Relaxed structures from a DFT study of Ti substituting for Si at the coincidence interface of C54 TiSi2(001) with Ti-terminated TiN(111)

They can include metastable forms and reference structures, such as a clean host or a free molecule. Learned potentials proposed many of the starting structures, and made any amorphous part.

A periodic cell (N57Si83Ti119), relaxed in r2SCAN with the first 59 atoms held:
259
Lattice="11.873 4.1324 0 2.3153 12.3972 0 -0.4881 -0.3071 22.7451" pbc="T T T"
N 1.489 0.721 18.71
N 5.993 2.881 18.668
N 3.136 3.07 18.7
N 7.623 5.269 18.695
N 4.684 5.479 18.718
N 9.222 7.666 18.739
N 3.45 8.088 18.72
N 10.833 10.036 18.676
N 7.937 10.29 18.726
N 2.166 10.709 18.737
N 12.441 12.46 18.709
N 9.554 12.662 18.678
N 6.671 12.865 18.701
N 11.152 15.067 18.676
N 10.489 5.062 18.759
N 1.853 5.725 18.753
N 12.097 7.457 18.769
N 6.315 7.886 18.763
N 5.061 10.464 18.775
Ti 6.109 4.567 19.762
Ti 10.93 11.698 19.77
Ti 0.026 -0.016 19.913
Ti 4.564 2.109 19.883
Ti 1.655 2.391 19.912
Ti 8.968 4.285 19.94
Ti 7.717 6.919 19.888
Ti 4.81 7.104 19.927
Ti 12.232 9.164 19.925
Ti 9.324 9.356 19.869
Ti 3.497 9.743 19.923
Ti 8.077 11.992 19.931
Ti 5.141 12.143 19.874
Ti 12.467 14.15 19.894
Ti 9.672 14.332 19.906
Ti 3.227 4.673 19.955
Ti 10.572 6.721 20.025
Ti 1.941 7.447 19.95
Ti 6.492 9.552 20.028
Si 1.203 1.204 22.134
Si 3.486 2.709 22.093
Si 8.522 5.519 22.101
Si 6.182 6.657 22.086
Si 1.659 9.376 22.079
Si 10.833 9.557 22.088
Si 8.543 10.79 22.101
Si 3.856 11.013 22.117
Si 8.488 13.602 22.071
Si 10.798 15.091 22.109
Si 3.765 5.577 22.229
Si 1.316 6.602 22.236
Ti 6.071 3.892 22.257
Ti 1.279 3.96 22.319
Ti 10.782 3.991 22.339
Ti 3.899 8.213 22.34
Ti 8.494 8.15 22.325
Ti 6.212 12.269 22.303
Ti 10.915 12.4 22.256
Si 10.831 6.714 22.496
Si 6.184 9.599 22.482
Ti 5.423 2.26 1.516
Ti 12.558 14.657 1.528
Si 3.08 3.671 1.623
Si 7.862 3.662 1.587
Si 5.369 5.003 1.605
Ti 7.804 6.383 1.62
Si 3.037 9.108 1.634
Ti 10.182 10.516 1.594
Si 3.065 11.897 1.621
Si 7.846 11.868 1.641
Si 12.608 11.918 1.59
Si 5.351 13.271 1.591
Si 10.115 13.263 1.571
Ti 0.709 2.228 1.716
Si 10.131 5.032 1.691
Ti 3.05 6.386 1.679
Si 5.483 7.768 1.702
Si 10.174 7.775 1.723
Si 7.806 9.114 1.711
Si 12.499 9.122 1.673
Ti 5.394 10.541 1.699
Ti 3.067 2.257 3.747
Si 5.491 3.635 3.729
Ti 12.562 10.543 3.749
Si 10.223 11.938 3.714
Si 7.728 13.278 3.71
Si 12.493 13.285 3.722
Ti 10.145 14.66 3.734
Si 0.658 0.832 3.821
Si 10.242 3.642 3.771
Si 0.724 3.655 3.79
Si 3.038 4.991 3.779
Si 7.777 4.974 3.794
Ti 5.442 6.359 3.794
Ti 10.193 6.379 3.835
Si 3.092 7.78 3.783
Si 7.845 7.755 3.811
Si 5.405 9.126 3.802
Si 10.152 9.155 3.784
Ti 3.038 10.523 3.776
Ti 7.808 10.529 3.788
Si 5.445 11.944 3.791
Si 11.321 11.205 5.832
Ti 8.974 12.597 5.826
Si 4.324 1.616 5.859
Si 1.849 2.901 5.891
Si 6.615 2.941 5.911
Ti 4.264 4.327 5.899
Si 1.89 5.71 5.87
Si 4.213 7.067 5.897
Ti 6.616 8.433 5.925
Ti 11.362 8.447 5.89
Ti 1.852 8.487 5.877
Si 9.012 9.833 5.905
Si 4.264 9.858 5.899
Si 6.579 11.197 5.885
Ti 4.237 12.593 5.941
Si 11.378 14.009 5.872
Si 13.681 15.349 5.937
Ti 9.017 4.316 5.961
Si 6.681 5.701 5.954
Si 11.441 5.698 5.965
Si 8.95 7.049 5.956
Si 4.22 2.954 8.035
Ti 1.887 4.305 7.982
Si 1.844 7.069 7.952
Si 11.31 7.112 8.043
Ti 4.268 8.46 7.997
Si 1.985 9.853 8.04
Si 6.673 9.862 7.987
Si 11.375 9.876 7.965
Si 9.035 11.265 7.981
Ti 6.567 12.615 7.967
Ti 11.426 12.573 7.956
Si 9.002 13.917 7.967
Si 1.942 1.581 8.101
Si 4.25 5.743 8.06
Si 9.057 5.736 8.113
Si 6.552 7.066 8.108
Ti 8.986 8.478 8.096
Si 4.234 11.172 8.073
Si 11.332 15.249 8.121
Ti 6.615 4.33 8.154
Ti 11.425 4.319 8.164
Si 7.983 12.159 9.949
Si 12.48 9.074 9.952
Ti 0.581 2.283 10.133
Ti 5.559 2.418 10.085
Ti 2.864 6.35 10.095
Ti 10.199 10.538 10.125
Ti 5.637 10.66 10.107
Ti 7.74 6.218 10.184
Si 5.493 7.996 10.225
Si 3.035 8.98 10.172
Ti 10.302 13.383 10.179
Ti 12.788 14.867 10.172
Si 2.939 3.54 10.306
Si 10.14 7.9 10.35
Si 5.649 13.364 10.317
Si 7.907 3.575 10.387
Si 10.16 5.104 10.373
Si 5.111 5.211 10.377
Si 7.861 9.077 10.377
Si 3.407 11.877 10.352
Si 12.489 12.109 10.394
Ti 12.172 9.095 12.415
Ti 8.073 11.919 12.432
Ti -0.086 0.021 12.545
Ti 4.444 2.147 12.528
Ti 3.293 4.787 12.514
Ti 10.591 6.675 12.514
Ti 4.849 7.081 12.486
Ti 1.979 7.411 12.538
Ti 6.428 9.493 12.517
Ti 3.562 9.856 12.465
Ti 5.138 12.141 12.527
Ti 1.651 2.382 12.562
Ti 8.994 4.349 12.559
Ti 6.189 4.525 12.557
Ti 9.341 9.307 12.583
Ti 10.948 11.729 12.579
Ti 12.527 14.075 12.637
Ti 9.665 14.383 12.558
Ti 7.733 6.974 12.662
N 2.985 1.41 13.735
N 0.119 1.661 13.735
N 4.62 3.82 13.706
N 1.73 4.061 13.665
N 6.223 6.209 13.735
N 3.34 6.44 13.721
N 10.726 8.371 13.722
N 4.932 8.805 13.685
N 2.096 9.053 13.71
N 12.346 10.767 13.683
N 9.437 10.993 13.712
N 6.558 11.199 13.678
N 3.651 11.455 13.731
N 8.161 13.594 13.691
N 7.505 3.605 13.774
N 9.109 6.007 13.765
N 7.83 8.626 13.77
N 11.032 13.389 13.753
N 12.668 15.774 13.761
Ti 1.487 0.702 14.948
Ti 5.975 2.877 14.933
Ti 3.103 3.096 14.942
Ti 4.726 5.489 14.939
Ti 1.836 5.698 14.913
Ti 12.103 7.453 14.932
Ti 3.452 8.104 14.934
Ti 10.846 10.056 14.923
Ti 7.932 10.274 14.94
Ti 5.063 10.482 14.924
Ti 9.555 12.659 14.924
Ti 6.674 12.867 14.917
Ti 10.481 5.058 14.969
Ti 7.599 5.271 14.97
Ti 9.223 7.676 14.981
Ti 6.326 7.885 14.967
Ti 2.19 10.701 14.952
Ti 12.452 12.443 14.954
Ti 11.175 15.056 14.973
N -0.009 -0.014 16.237
N 4.48 2.143 16.202
N 1.604 2.377 16.224
N 8.992 4.338 16.233
N 6.093 4.548 16.214
N 3.214 4.766 16.21
N 10.612 6.722 16.236
N 7.721 6.947 16.24
N 4.826 7.159 16.224
N 1.959 7.372 16.215
N 12.219 9.114 16.214
N 9.33 9.329 16.224
N 6.44 9.545 16.233
N 3.572 9.763 16.227
N 10.941 11.716 16.208
N 8.049 11.937 16.21
N 5.181 12.147 16.217
N 12.568 14.117 16.228
N 9.67 14.324 16.211
Ti 2.983 1.426 17.488
Ti 0.115 1.66 17.529
Ti 7.49 3.608 17.471
Ti 4.591 3.825 17.471
Ti 1.724 4.046 17.514
Ti 9.105 5.998 17.523
Ti 6.205 6.221 17.488
Ti 3.338 6.425 17.505
Ti 10.727 8.386 17.509
Ti 7.816 8.603 17.529
Ti 4.95 8.83 17.531
Ti 2.058 9.042 17.5
Ti 12.336 10.777 17.477
Ti 9.438 10.982 17.466
Ti 6.558 11.203 17.512
Ti 3.682 11.434 17.498
Ti 11.061 13.392 17.474
Ti 8.182 13.602 17.476
Ti 12.685 15.789 17.519

A periodic cell (N57Si83Ti119), relaxed in r2SCAN with the first 59 atoms held:
259
Lattice="11.873 4.1324 0 2.3153 12.3972 0 -0.4881 -0.3071 22.7451" pbc="T T T"
N 1.489 0.721 18.71
N 5.993 2.881 18.668
N 3.136 3.07 18.7
N 7.623 5.269 18.695
N 4.684 5.479 18.718
N 9.222 7.666 18.739
N 3.45 8.088 18.72
N 10.833 10.036 18.676
N 7.937 10.29 18.726
N 2.166 10.709 18.737
N 12.441 12.46 18.709
N 9.554 12.662 18.678
N 6.671 12.865 18.701
N 11.152 15.067 18.676
N 10.489 5.062 18.759
N 1.853 5.725 18.753
N 12.097 7.457 18.769
N 6.315 7.886 18.763
N 5.061 10.464 18.775
Ti 6.109 4.567 19.762
Ti 10.93 11.698 19.77
Ti 0.026 -0.016 19.913
Ti 4.564 2.109 19.883
Ti 1.655 2.391 19.912
Ti 8.968 4.285 19.94
Ti 7.717 6.919 19.888
Ti 4.81 7.104 19.927
Ti 12.232 9.164 19.925
Ti 9.324 9.356 19.869
Ti 3.497 9.743 19.923
Ti 8.077 11.992 19.931
Ti 5.141 12.143 19.874
Ti 12.467 14.15 19.894
Ti 9.672 14.332 19.906
Ti 3.227 4.673 19.955
Ti 10.572 6.721 20.025
Ti 1.941 7.447 19.95
Ti 6.492 9.552 20.028
Si 1.203 1.204 22.134
Si 3.486 2.709 22.093
Si 8.522 5.519 22.101
Si 6.182 6.657 22.086
Si 1.659 9.376 22.079
Si 10.833 9.557 22.088
Si 8.543 10.79 22.101
Si 3.856 11.013 22.117
Si 8.488 13.602 22.071
Si 10.798 15.091 22.109
Si 3.765 5.577 22.229
Si 1.316 6.602 22.236
Ti 6.071 3.892 22.257
Ti 1.279 3.96 22.319
Ti 10.782 3.991 22.339
Ti 3.899 8.213 22.34
Ti 8.494 8.15 22.325
Ti 6.212 12.269 22.303
Ti 10.915 12.4 22.256
Si 10.831 6.714 22.496
Si 6.184 9.599 22.482
Ti 5.414 2.24 1.527
Ti 12.55 14.64 1.52
Si 3.07 3.646 1.626
Si 7.848 3.641 1.589
Si 5.359 4.983 1.605
Ti 7.794 6.37 1.617
Si 3.024 9.084 1.621
Ti 10.173 10.504 1.597
Si 3.061 11.883 1.608
Si 12.598 11.896 1.588
Si 10.104 13.246 1.576
Si 5.343 13.254 1.595
Ti 0.702 2.211 1.708
Si 10.122 5.024 1.675
Ti 3.04 6.363 1.673
Si 5.474 7.747 1.699
Si 10.165 7.766 1.72
Si 7.796 9.103 1.711
Si 12.489 9.106 1.669
Ti 5.383 10.523 1.699
Si 7.835 11.852 1.651
Si 5.478 3.61 3.742
Si 10.214 3.623 3.74
Ti 3.029 10.499 3.742
Ti 12.547 10.519 3.75
Si 10.201 11.92 3.731
Si 7.717 13.246 3.737
Si 12.473 13.268 3.711
Ti 10.13 14.633 3.744
Si 0.65 0.811 3.794
Ti 3.065 2.231 3.756
Si 0.717 3.63 3.777
Si 3.033 4.965 3.78
Si 7.76 4.953 3.777
Ti 5.425 6.337 3.792
Ti 10.166 6.365 3.819
Si 7.821 7.744 3.814
Si 3.088 7.751 3.765
Si 5.388 9.094 3.794
Si 10.122 9.135 3.785
Ti 7.786 10.507 3.799
Si 5.443 11.923 3.796
Ti 1.834 8.44 5.831
Si 11.318 11.187 5.85
Si 4.307 1.558 5.899
Si 1.824 2.854 5.88
Si 6.597 2.895 5.923
Ti 4.236 4.27 5.917
Ti 9.008 4.29 5.933
Si 6.655 5.641 5.919
Si 1.874 5.662 5.863
Si 11.415 5.688 5.914
Si 4.187 7.028 5.902
Ti 6.582 8.415 5.941
Ti 11.348 8.42 5.866
Si 4.22 9.828 5.871
Si 8.98 9.813 5.936
Si 6.56 11.164 5.92
Ti 4.194 12.552 5.931
Ti 8.971 12.564 5.871
Si 11.379 13.958 5.892
Si 13.671 15.341 5.857
Si 8.933 7.035 5.954
Si 1.812 7.04 7.916
Si 1.833 9.83 7.867
Si 11.359 9.825 7.921
Ti 1.884 4.231 7.973
Si 6.556 6.978 8.027
Si 11.249 7.078 7.986
Ti 4.158 8.434 8.004
Si 6.573 9.828 8.047
Si 4.134 11.159 8.033
Si 9 11.19 7.992
Ti 6.627 12.556 8.016
Si 9.075 13.911 8.027
Si 1.935 1.533 8.1
Si 4.209 2.87 8.104
Ti 6.631 4.259 8.12
Ti 11.395 4.345 8.056
Si 4.213 5.678 8.056
Si 9.017 5.695 8.096
Ti 8.921 8.458 8.127
Ti 11.371 12.541 8.051
Si 11.404 15.253 8.116
Si 12.448 8.97 9.921
Si 5.319 7.571 10.019
Ti 0.475 2.298 10.098
Ti 5.668 2.365 10.12
Ti 2.748 6.194 10.065
Ti 10.352 10.46 10.098
Ti 7.706 10.9 10.076
Ti 13.253 14.956 10.086
Ti 7.558 5.925 10.169
Ti 5.149 10.286 10.157
Si 2.881 3.433 10.344
Si 10.211 7.875 10.335
Si 3.783 12.427 10.328
Si 8.173 3.276 10.359
Si 4.987 5.046 10.403
Si 10.105 5.087 10.354
Si 3.089 8.635 10.44
Si 12.4 12.384 10.45
Si 9.674 12.844 10.379
Si 7.754 8.468 10.486
Si 6.27 12.942 10.537
Ti 4.818 7.121 12.442
Ti 12.171 9.093 12.407
Ti -0.029 0.024 12.521
Ti 1.641 2.365 12.539
Ti 9 4.331 12.543
Ti 3.273 4.784 12.524
Ti 10.59 6.672 12.529
Ti 1.958 7.406 12.527
Ti 9.316 9.326 12.547
Ti 6.467 9.536 12.541
Ti 8.103 12.021 12.5
Ti 9.688 14.363 12.535
Ti 4.459 2.169 12.55
Ti 6.173 4.525 12.569
Ti 7.738 6.958 12.637
Ti 3.564 9.831 12.581
Ti 10.935 11.748 12.571
Ti 5.197 12.115 12.592
Ti 12.558 14.108 12.57
N 2.986 1.416 13.731
N 0.118 1.656 13.73
N 4.614 3.839 13.722
N 1.721 4.054 13.662
N 6.213 6.223 13.72
N 3.337 6.447 13.713
N 10.716 8.379 13.706
N 4.945 8.812 13.699
N 2.074 9.05 13.73
N 12.332 10.774 13.675
N 9.437 11.005 13.717
N 6.594 11.212 13.724
N 3.659 11.462 13.747
N 11.059 13.405 13.729
N 8.176 13.635 13.73
N 12.685 15.787 13.736
N 7.507 3.605 13.755
N 9.11 6.002 13.756
N 7.834 8.624 13.778
Ti 5.983 2.891 14.939
Ti 3.098 3.1 14.945
Ti 4.724 5.501 14.935
Ti 1.826 5.7 14.911
Ti 12.102 7.457 14.924
Ti 3.455 8.105 14.947
Ti 10.843 10.053 14.915
Ti 12.449 12.455 14.947
Ti 9.567 12.671 14.938
Ti 1.486 0.704 14.959
Ti 10.48 5.059 14.962
Ti 7.608 5.278 14.962
Ti 9.224 7.676 14.972
Ti 6.32 7.888 14.963
Ti 7.95 10.281 14.956
Ti 5.066 10.488 14.956
Ti 2.189 10.715 14.959
Ti 6.675 12.884 14.952
Ti 11.177 15.064 14.957
N -0.009 -0.011 16.239
N 4.483 2.156 16.21
N 1.602 2.382 16.224
N 8.993 4.339 16.228
N 6.095 4.557 16.21
N 3.212 4.77 16.206
N 10.611 6.724 16.232
N 7.723 6.947 16.234
N 4.827 7.165 16.226
N 1.955 7.374 16.21
N 12.218 9.114 16.209
N 9.334 9.327 16.224
N 6.448 9.544 16.237
N 3.57 9.766 16.233
N 10.944 11.717 16.203
N 8.058 11.942 16.218
N 5.185 12.155 16.23
N 12.567 14.12 16.223
N 9.678 14.333 16.211
Ti 2.982 1.429 17.494
Ti 0.115 1.661 17.526
Ti 7.492 3.611 17.47
Ti 4.59 3.828 17.474
Ti 1.722 4.049 17.512
Ti 9.105 5.998 17.521
Ti 6.205 6.223 17.484
Ti 3.337 6.425 17.503
Ti 10.728 8.386 17.506
Ti 7.817 8.601 17.528
Ti 4.951 8.829 17.536
Ti 2.058 9.042 17.5
Ti 12.335 10.778 17.475
Ti 9.441 10.984 17.47
Ti 6.562 11.204 17.519
Ti 3.683 11.436 17.503
Ti 11.063 13.395 17.474
Ti 8.186 13.606 17.479
Ti 12.685 15.791 17.515

A periodic cell (N57Si83Ti119), relaxed in r2SCAN with the first 59 atoms held:
259
Lattice="11.873 4.1324 0 2.3153 12.3972 0 -0.4881 -0.3071 22.7451" pbc="T T T"
N 1.489 0.721 18.71
N 5.993 2.881 18.668
N 3.136 3.07 18.7
N 7.623 5.269 18.695
N 4.684 5.479 18.718
N 9.222 7.666 18.739
N 3.45 8.088 18.72
N 10.833 10.036 18.676
N 7.937 10.29 18.726
N 2.166 10.709 18.737
N 12.441 12.46 18.709
N 9.554 12.662 18.678
N 6.671 12.865 18.701
N 11.152 15.067 18.676
N 10.489 5.062 18.759
N 1.853 5.725 18.753
N 12.097 7.457 18.769
N 6.315 7.886 18.763
N 5.061 10.464 18.775
Ti 6.109 4.567 19.762
Ti 10.93 11.698 19.77
Ti 0.026 -0.016 19.913
Ti 4.564 2.109 19.883
Ti 1.655 2.391 19.912
Ti 8.968 4.285 19.94
Ti 7.717 6.919 19.888
Ti 4.81 7.104 19.927
Ti 12.232 9.164 19.925
Ti 9.324 9.356 19.869
Ti 3.497 9.743 19.923
Ti 8.077 11.992 19.931
Ti 5.141 12.143 19.874
Ti 12.467 14.15 19.894
Ti 9.672 14.332 19.906
Ti 3.227 4.673 19.955
Ti 10.572 6.721 20.025
Ti 1.941 7.447 19.95
Ti 6.492 9.552 20.028
Si 1.203 1.204 22.134
Si 3.486 2.709 22.093
Si 8.522 5.519 22.101
Si 6.182 6.657 22.086
Si 1.659 9.376 22.079
Si 10.833 9.557 22.088
Si 8.543 10.79 22.101
Si 3.856 11.013 22.117
Si 8.488 13.602 22.071
Si 10.798 15.091 22.109
Si 3.765 5.577 22.229
Si 1.316 6.602 22.236
Ti 6.071 3.892 22.257
Ti 1.279 3.96 22.319
Ti 10.782 3.991 22.339
Ti 3.899 8.213 22.34
Ti 8.494 8.15 22.325
Ti 6.212 12.269 22.303
Ti 10.915 12.4 22.256
Si 10.831 6.714 22.496
Si 6.184 9.599 22.482
Ti 5.409 2.242 1.522
Ti 12.542 14.635 1.53
Si 7.844 3.638 1.593
Si 3.066 3.656 1.626
Si 5.353 4.984 1.605
Ti 7.789 6.363 1.616
Si 3.018 9.083 1.634
Ti 10.167 10.5 1.599
Si 3.05 11.874 1.617
Si 7.832 11.852 1.643
Si 12.594 11.897 1.6
Si 10.101 13.243 1.577
Si 5.338 13.254 1.581
Ti 0.696 2.211 1.71
Si 10.115 5.009 1.683
Ti 3.033 6.365 1.684
Si 5.466 7.745 1.703
Si 10.159 7.759 1.721
Si 7.79 9.094 1.706
Si 12.485 9.109 1.678
Ti 5.376 10.517 1.69
Ti 3.035 2.235 3.738
Si 5.459 3.615 3.743
Si 10.189 11.914 3.736
Si 7.705 13.252 3.716
Si 12.461 13.26 3.739
Ti 10.116 14.632 3.748
Si 0.618 0.808 3.795
Si 0.687 3.636 3.78
Si 10.212 3.612 3.769
Si 7.743 4.949 3.784
Si 3.006 4.967 3.796
Ti 5.412 6.336 3.797
Ti 10.155 6.354 3.822
Si 7.813 7.73 3.804
Si 3.058 7.753 3.793
Si 5.375 9.101 3.793
Si 10.119 9.132 3.785
Ti 3.01 10.498 3.773
Ti 7.784 10.502 3.782
Ti 12.526 10.522 3.771
Si 5.428 11.92 3.764
Si 4.271 1.588 5.847
Si 1.814 2.867 5.878
Si 6.569 2.904 5.919
Ti 4.212 4.273 5.936
Ti 8.986 4.286 5.94
Si 6.641 5.649 5.95
Si 1.854 5.69 5.895
Si 11.386 5.661 5.938
Si 4.171 7.028 5.903
Si 8.911 7.008 5.946
Ti 1.818 8.449 5.896
Ti 6.574 8.389 5.911
Ti 11.328 8.416 5.883
Si 4.217 9.809 5.893
Si 8.976 9.8 5.905
Si 6.527 11.135 5.851
Si 11.285 11.195 5.881
Ti 4.181 12.537 5.883
Ti 8.93 12.566 5.857
Si 11.356 13.966 5.907
Si 13.637 15.297 5.939
Ti 6.569 12.553 7.881
Si 1.822 1.53 7.973
Ti 1.845 4.264 7.985
Si 1.764 7.042 7.999
Si 11.276 7.06 8.009
Ti 4.207 8.431 8.005
Si 6.63 9.82 7.989
Si 11.302 9.83 7.968
Si 8.909 11.184 7.998
Si 9.02 13.926 8.007
Si 4.184 2.834 8.103
Ti 11.359 4.284 8.139
Si 4.21 5.703 8.069
Si 9.003 5.685 8.107
Si 6.514 7.016 8.078
Ti 8.933 8.424 8.085
Si 1.883 9.792 8.078
Si 4.201 11.19 8.055
Ti 11.314 12.552 8.078
Si 11.278 15.275 8.108
Ti 6.559 4.281 8.162
Si 12.412 9.039 9.93
Si 7.673 12.009 9.977
Ti 3.157 1.094 10.135
Ti 0.525 2.258 10.121
Ti 5.601 2.321 10.139
Ti 2.842 6.269 10.111
Ti 5.451 10.482 10.11
Ti 10.124 10.496 10.116
Ti 7.696 6.223 10.177
Si 5.454 7.869 10.168
Si 3.028 8.902 10.23
Ti 12.664 14.813 10.178
Si 7.905 3.538 10.331
Si 10.068 7.844 10.334
Si 7.8 9.063 10.346
Si 3.359 11.884 10.347
Si 2.829 3.61 10.402
Si 10.133 5.078 10.362
Si 5.105 5.163 10.377
Si 12.457 12.021 10.364
Si 10.068 13.095 10.356
Ti 12.197 9.116 12.398
Ti 8.111 11.96 12.414
Ti 8.993 4.332 12.536
Ti 6.199 4.523 12.549
Ti 10.591 6.674 12.512
Ti 4.853 7.095 12.484
Ti 1.979 7.432 12.516
Ti 6.437 9.501 12.516
Ti 3.561 9.859 12.486
Ti 5.156 12.134 12.536
Ti 9.704 14.38 12.509
Ti -0.086 0.024 12.551
Ti 4.477 2.173 12.575
Ti 1.656 2.398 12.581
Ti 3.299 4.814 12.562
Ti 9.342 9.308 12.57
Ti 10.945 11.741 12.557
Ti 7.742 6.972 12.66
Ti 12.556 14.095 12.667
N 2.993 1.415 13.736
N 0.122 1.665 13.738
N 4.632 3.836 13.723
N 1.735 4.074 13.686
N 6.229 6.212 13.732
N 3.346 6.457 13.73
N 10.735 8.38 13.704
N 4.941 8.812 13.686
N 2.107 9.056 13.723
N 12.351 10.78 13.677
N 9.446 10.997 13.708
N 6.581 11.208 13.666
N 3.663 11.468 13.73
N 11.046 13.394 13.746
N 8.187 13.604 13.693
N 7.515 3.604 13.766
N 9.114 6.003 13.758
N 7.833 8.631 13.762
N 12.675 15.785 13.768
Ti 5.986 2.88 14.931
Ti 4.739 5.495 14.947
Ti 1.84 5.707 14.917
Ti 12.105 7.461 14.928
Ti 3.458 8.113 14.938
Ti 10.85 10.06 14.913
Ti 7.942 10.279 14.932
Ti 5.068 10.491 14.928
Ti 9.563 12.666 14.921
Ti 6.676 12.873 14.917
Ti 1.493 0.711 14.953
Ti 3.111 3.101 14.955
Ti 10.483 5.062 14.968
Ti 7.611 5.278 14.966
Ti 9.226 7.682 14.974
Ti 6.332 7.89 14.964
Ti 2.208 10.711 14.965
Ti 12.459 12.449 14.954
Ti 11.181 15.058 14.97
N -0.006 -0.009 16.24
N 4.488 2.147 16.205
N 1.606 2.383 16.227
N 8.995 4.34 16.233
N 6.101 4.55 16.213
N 3.217 4.773 16.214
N 10.613 6.726 16.234
N 7.726 6.948 16.236
N 4.834 7.165 16.227
N 1.963 7.378 16.217
N 12.221 9.119 16.212
N 9.335 9.332 16.22
N 6.447 9.549 16.23
N 3.578 9.767 16.233
N 10.945 11.718 16.204
N 8.055 11.939 16.206
N 5.188 12.152 16.218
N 12.571 14.12 16.23
N 9.677 14.325 16.21
Ti 2.985 1.427 17.491
Ti 0.117 1.661 17.529
Ti 7.491 3.609 17.468
Ti 4.593 3.827 17.475
Ti 1.725 4.049 17.515
Ti 9.107 6 17.523
Ti 6.208 6.223 17.489
Ti 3.339 6.427 17.506
Ti 10.727 8.387 17.507
Ti 7.818 8.604 17.526
Ti 4.952 8.832 17.53
Ti 2.06 9.044 17.502
Ti 12.336 10.78 17.476
Ti 9.441 10.983 17.463
Ti 6.562 11.205 17.511
Ti 3.686 11.436 17.499
Ti 11.062 13.392 17.476
Ti 8.186 13.603 17.475
Ti 12.686 15.791 17.519
